Relaxed structures: P-6m2 WC(10-10) on I4/mcm CuAl2(101)

8 cells of WC(10-10) on 3 of CuAl2(101), with [1-210] along [010]; the film is strained by +3.1% and +1.5% in the plane and −1.3% along its normal. The learned potential PET-MAD placed the film on the substrate, for up to three pairs of terminations. DFT then relaxed up to 6 Å on each side of the interface, with the rest of the substrate held and the rest of the film rigid, and the same atoms of each slab alone.

The interface (42 Al, 40 C, 21 Cu and 40 W atoms), relaxed in r2SCAN+rVV10:
143
Lattice="-3.6867 4.721 0 -7.2248 -9.442 0 0 0 38.4" pbc="T T F"
Al -9.953 -5.69 7.291
Al -5.087 -5.69 7.291
Al -3.908 -0.969 7.291
Cu -9.138 -3.355 7.486
Cu -4.272 -3.355 7.486
Cu -3.093 1.366 7.486
Al -7.863 -7.466 7.862
Al -6.683 -2.745 7.862
Al -5.504 1.976 7.862
Al -7.939 -4.984 9.051
Al -6.759 -0.263 9.051
Al -1.893 -0.263 9.051
Cu -10.396 -4.357 9.407
Cu -5.53 -4.357 9.407
Cu -4.351 0.364 9.407
Al -5.524 -6.88 9.765
Al -4.344 -2.159 9.765
Al -3.165 2.562 9.765
Al -8.013 -7.489 10.918
Al -6.834 -2.768 10.918
Al -5.655 1.953 10.918
Cu -6.757 -5.285 11.28
Cu -5.578 -0.564 11.28
Cu -0.712 -0.564 11.28
Al -9.186 -4.609 11.605
Al -4.32 -4.609 11.605
Al -3.141 0.112 11.605
Al -5.53 -6.909 12.79
Al -4.351 -2.188 12.79
Al -3.171 2.533 12.79
Cu -7.963 -6.218 13.13
Cu -6.784 -1.498 13.13
Cu -1.918 -1.498 13.13
Al -6.703 -4.025 13.47
Al -5.524 0.696 13.47
Al -0.658 0.696 13.47
Al -3.181 0.108 14.65
Al -9.231 -4.608 14.659
Al -4.34 -4.614 14.669
Cu -7.979 -2.451 15.005
Cu -3.102 -2.452 15.012
Cu -1.911 2.275 14.995
Al -6.677 -6.386 15.343
Al -4.339 2.956 15.336
Al -5.515 -1.785 15.351
Al -5.461 0.597 16.548
Al -6.657 -3.99 16.649
Al -0.673 0.66 16.553
Cu -9.229 -3.325 16.909
Cu -3.153 1.38 16.937
Cu -4.209 -3.35 16.997
Al -8.854 -5.918 17.069
Al -7.687 -1.236 17.106
Al -2.739 -1.173 17.087
Al -6.592 -6.273 18.815
Al -3.847 3.172 18.779
Cu -6.892 -8.669 18.888
Al -6.044 -2.361 18.915
Cu -4.151 -0.384 18.925
Cu -4.628 -4.627 19.007
Al -8.229 -4.135 18.971
Al -2.4 -3.087 18.96
Al -1.991 1.194 19.002
C -7.872 -7.384 20.48
C -5.602 -5.585 20.527
C -9.705 -4.994 20.497
C -7.404 -3.205 20.499
C -5.181 -1.44 20.518
C -2.937 0.302 20.546
C -4.802 2.638 20.467
C -3.369 -3.814 20.559
W -7.655 -5.311 21.28
W -5.393 -3.53 21.315
W -9.506 -2.944 21.282
W -3.15 -1.74 21.295
W -7.248 -1.156 21.29
W -0.858 -0.001 21.28
W -4.977 0.595 21.298
W -2.715 2.379 21.276
C -6.958 -8.544 22.94
C -8.798 -6.186 22.94
C -8.371 -2.052 22.945
C -2.001 -0.875 22.946
C -3.849 1.495 22.949
C -6.536 -4.413 22.956
C -4.268 -2.633 22.961
C -6.115 -0.281 22.952
W -6.744 -6.48 23.76
W -4.479 -4.708 23.769
W -8.589 -4.118 23.76
W -6.325 -2.344 23.771
W -4.058 -0.574 23.768
W -1.788 1.194 23.758
W -5.902 1.788 23.77
W -3.633 3.555 23.759
C -7.88 -7.363 25.431
C -5.613 -5.593 25.431
C -9.723 -5.002 25.431
C -3.346 -3.822 25.431
C -7.456 -3.232 25.431
C -5.189 -1.462 25.431
C -2.922 0.309 25.431
C -4.765 2.669 25.431
W -7.669 -5.295 26.251
W -5.402 -3.525 26.251
W -9.513 -2.935 26.251
W -3.135 -1.754 26.251
W -7.245 -1.164 26.251
W -0.868 0.016 26.251
W -4.979 0.606 26.251
W -2.711 2.377 26.251
C -6.963 -8.542 27.909
C -8.806 -6.181 27.909
C -6.539 -4.411 27.909
C -4.272 -2.641 27.909
C -8.382 -2.051 27.909
C -2.005 -0.87 27.909
C -6.115 -0.28 27.909
C -3.848 1.49 27.909
W -6.749 -6.474 28.751
W -4.482 -4.704 28.751
W -8.592 -4.114 28.751
W -6.325 -2.343 28.751
W -4.058 -0.573 28.751
W -1.791 1.197 28.751
W -5.901 1.787 28.751
W -3.634 3.558 28.751
C -7.884 -7.359 30.454
C -5.617 -5.589 30.454
C -9.728 -4.999 30.454
C -3.35 -3.818 30.454
C -7.461 -3.228 30.454
C -5.194 -1.458 30.454
C -2.926 0.312 30.454
C -4.77 2.673 30.454
W -7.671 -5.293 31.126
W -5.404 -3.523 31.126
W -9.514 -2.932 31.126
W -3.136 -1.752 31.126
W -7.247 -1.162 31.126
W -0.869 0.018 31.126
W -4.98 0.608 31.126
W -2.713 2.379 31.126

The strained slab of P-6m2 WC(10-10) alone (40 C and 40 W atoms), relaxed in r2SCAN+rVV10:
80
Lattice="-3.6867 4.721 0 -7.2248 -9.442 0 0 0 24" pbc="T T F"
C -7.877 -7.366 6.786
C -5.61 -5.595 6.786
C -9.72 -5.005 6.786
C -3.343 -3.825 6.786
C -7.453 -3.235 6.786
C -5.186 -1.464 6.787
C -2.919 0.306 6.786
C -4.763 2.667 6.786
W -7.666 -5.301 7.349
W -5.399 -3.531 7.349
W -9.509 -2.94 7.349
W -3.132 -1.76 7.349
W -7.242 -1.17 7.349
W -0.865 0.01 7.349
W -4.975 0.6 7.349
W -2.708 2.371 7.349
C -6.956 -8.546 9.054
C -8.799 -6.186 9.054
C -6.532 -4.415 9.054
C -4.265 -2.645 9.054
C -8.375 -2.055 9.054
C -1.998 -0.875 9.054
C -6.108 -0.285 9.054
C -3.841 1.486 9.054
W -6.743 -6.48 9.859
W -4.476 -4.71 9.859
W -8.587 -4.12 9.859
W -6.319 -2.349 9.859
W -4.053 -0.579 9.859
W -1.785 1.191 9.859
W -5.896 1.781 9.859
W -3.629 3.552 9.859
C -7.877 -7.366 11.527
C -5.61 -5.596 11.527
C -9.72 -5.006 11.527
C -3.343 -3.826 11.527
C -7.453 -3.236 11.527
C -5.186 -1.465 11.527
C -2.919 0.305 11.527
C -4.762 2.666 11.527
W -7.666 -5.299 12.346
W -5.399 -3.528 12.346
W -9.51 -2.938 12.346
W -3.132 -1.758 12.346
W -7.242 -1.168 12.346
W -0.865 0.012 12.346
W -4.975 0.603 12.346
W -2.708 2.373 12.346
C -6.96 -8.546 14.004
C -8.803 -6.185 14.004
C -6.536 -4.415 14.004
C -4.269 -2.644 14.004
C -8.379 -2.054 14.004
C -2.002 -0.874 14.004
C -6.112 -0.284 14.004
C -3.845 1.487 14.004
W -6.746 -6.478 14.846
W -4.479 -4.707 14.846
W -8.589 -4.117 14.846
W -6.322 -2.347 14.846
W -4.055 -0.577 14.846
W -1.788 1.194 14.846
W -5.898 1.784 14.846
W -3.631 3.554 14.846
C -7.881 -7.363 16.55
C -5.614 -5.592 16.55
C -9.725 -5.002 16.55
C -3.347 -3.822 16.55
C -7.458 -3.232 16.55
C -5.191 -1.462 16.55
C -2.924 0.309 16.55
C -4.767 2.669 16.55
W -7.668 -5.297 17.222
W -5.401 -3.526 17.222
W -9.511 -2.936 17.222
W -3.134 -1.756 17.222
W -7.244 -1.166 17.222
W -0.867 0.015 17.222
W -4.977 0.605 17.222
W -2.71 2.375 17.222
